Relaxed structures: Im-3m W(110) on Cmcm V2B3(010)

4 cells of W(110) on 3 of V2B3(010), with [001] along [100]; the film is strained by −0.3% and −4.4% in the plane and +2.0% along its normal. The learned potential PET-MAD placed the film on the substrate, for up to three pairs of terminations. DFT then relaxed up to 6 Å on each side of the interface, with the rest of the substrate held and the rest of the film rigid, and the same atoms of each slab alone.

The interface (B36V24W24), relaxed in r2SCAN+rVV10:
84
Lattice="0 3.0202 0 -8.9044 0 0 0 0 43.2" pbc="T T F"
V -8.161 1.508 6.583
V -5.193 1.508 6.583
V -2.225 1.508 6.583
B -6.676 3.015 7.094
B -3.708 3.015 7.094
B -0.739 3.015 7.094
B -8.162 3.02 8.063
B -5.193 3.02 8.063
B -2.225 3.02 8.063
V -6.678 1.511 8.969
V -3.71 1.511 8.969
V -0.742 1.511 8.969
B -8.162 3.019 9.795
B -5.194 3.019 9.795
B -2.226 3.019 9.795
B -6.678 0 10.653
B -3.71 0 10.653
B -0.742 0 10.653
V -8.162 1.51 11.514
V -5.194 1.51 11.514
V -2.226 1.51 11.514
B -6.678 0 12.377
B -3.71 0 12.377
B -0.742 0 12.377
B -8.162 0 13.317
B -5.194 0 13.317
B -2.226 0 13.317
V -6.678 1.51 13.98
V -3.71 1.51 13.98
V -0.742 1.51 13.98
V -8.162 0 15.624
V -5.194 0 15.624
V -2.226 0 15.624
B -6.678 1.51 16.287
B -3.71 1.51 16.287
B -0.742 1.51 16.287
B -8.162 1.51 17.227
B -5.194 1.51 17.227
B -2.226 1.51 17.227
V -6.678 0 18.09
V -3.71 0 18.09
V -0.742 0 18.09
B -2.226 1.504 18.948
B -8.161 1.507 18.95
B -5.196 1.507 18.95
B -6.678 1.507 19.822
B -3.71 1.501 19.811
B -0.742 1.501 19.811
V -8.164 3.016 20.655
V -5.192 3.016 20.655
V -2.226 3.002 20.658
B -3.709 1.486 21.542
B -0.743 1.486 21.542
B -6.678 1.53 21.57
B -8.169 1.505 22.463
B -5.187 1.506 22.463
B -2.226 1.466 22.489
V -6.678 0.073 23.148
V -3.696 2.978 23.107
V -0.756 2.978 23.107
W -2.226 1.9 25.148
W -8.859 0.611 25.375
W -4.498 0.611 25.375
W -6.678 2.075 25.434
W -2.226 0.55 27.564
W -4.438 2.061 27.629
W -0.014 2.061 27.629
W -6.678 0.552 27.677
W -4.442 0.545 29.901
W -0.009 0.545 29.901
W -6.678 2.06 29.918
W -2.226 2.061 29.894
W -6.678 0.548 32.181
W -2.226 0.548 32.181
W -4.452 2.059 32.181
W 0 2.059 32.181
W -4.452 0.547 34.448
W 0 0.547 34.448
W -6.678 2.057 34.448
W -2.226 2.057 34.448
W -6.681 0.546 36.655
W -2.228 0.546 36.655
W -4.455 2.056 36.655
W -0.002 2.056 36.655

The strained slab of Im-3m W(110) alone (W24), relaxed in r2SCAN+rVV10:
24
Lattice="0 3.0202 0 -8.9044 0 0 0 0 25.6" pbc="T T F"
W -4.452 0.467 7.162
W 0.001 0.467 7.163
W -6.678 1.977 7.163
W -2.226 1.977 7.163
W -6.677 0.469 9.383
W -2.225 0.47 9.383
W -8.903 1.98 9.383
W -4.451 1.98 9.383
W -8.903 0.47 11.664
W -4.451 0.47 11.664
W -6.677 1.981 11.664
W -2.225 1.98 11.664
W -6.676 0.471 13.941
W -2.224 0.471 13.941
W -8.902 1.981 13.941
W -4.45 1.981 13.941
W -8.903 0.47 16.208
W -4.451 0.47 16.208
W -6.677 1.98 16.208
W -2.225 1.98 16.208
W -6.679 0.468 18.415
W -2.227 0.468 18.415
W -4.453 1.978 18.415
W -0.001 1.978 18.415
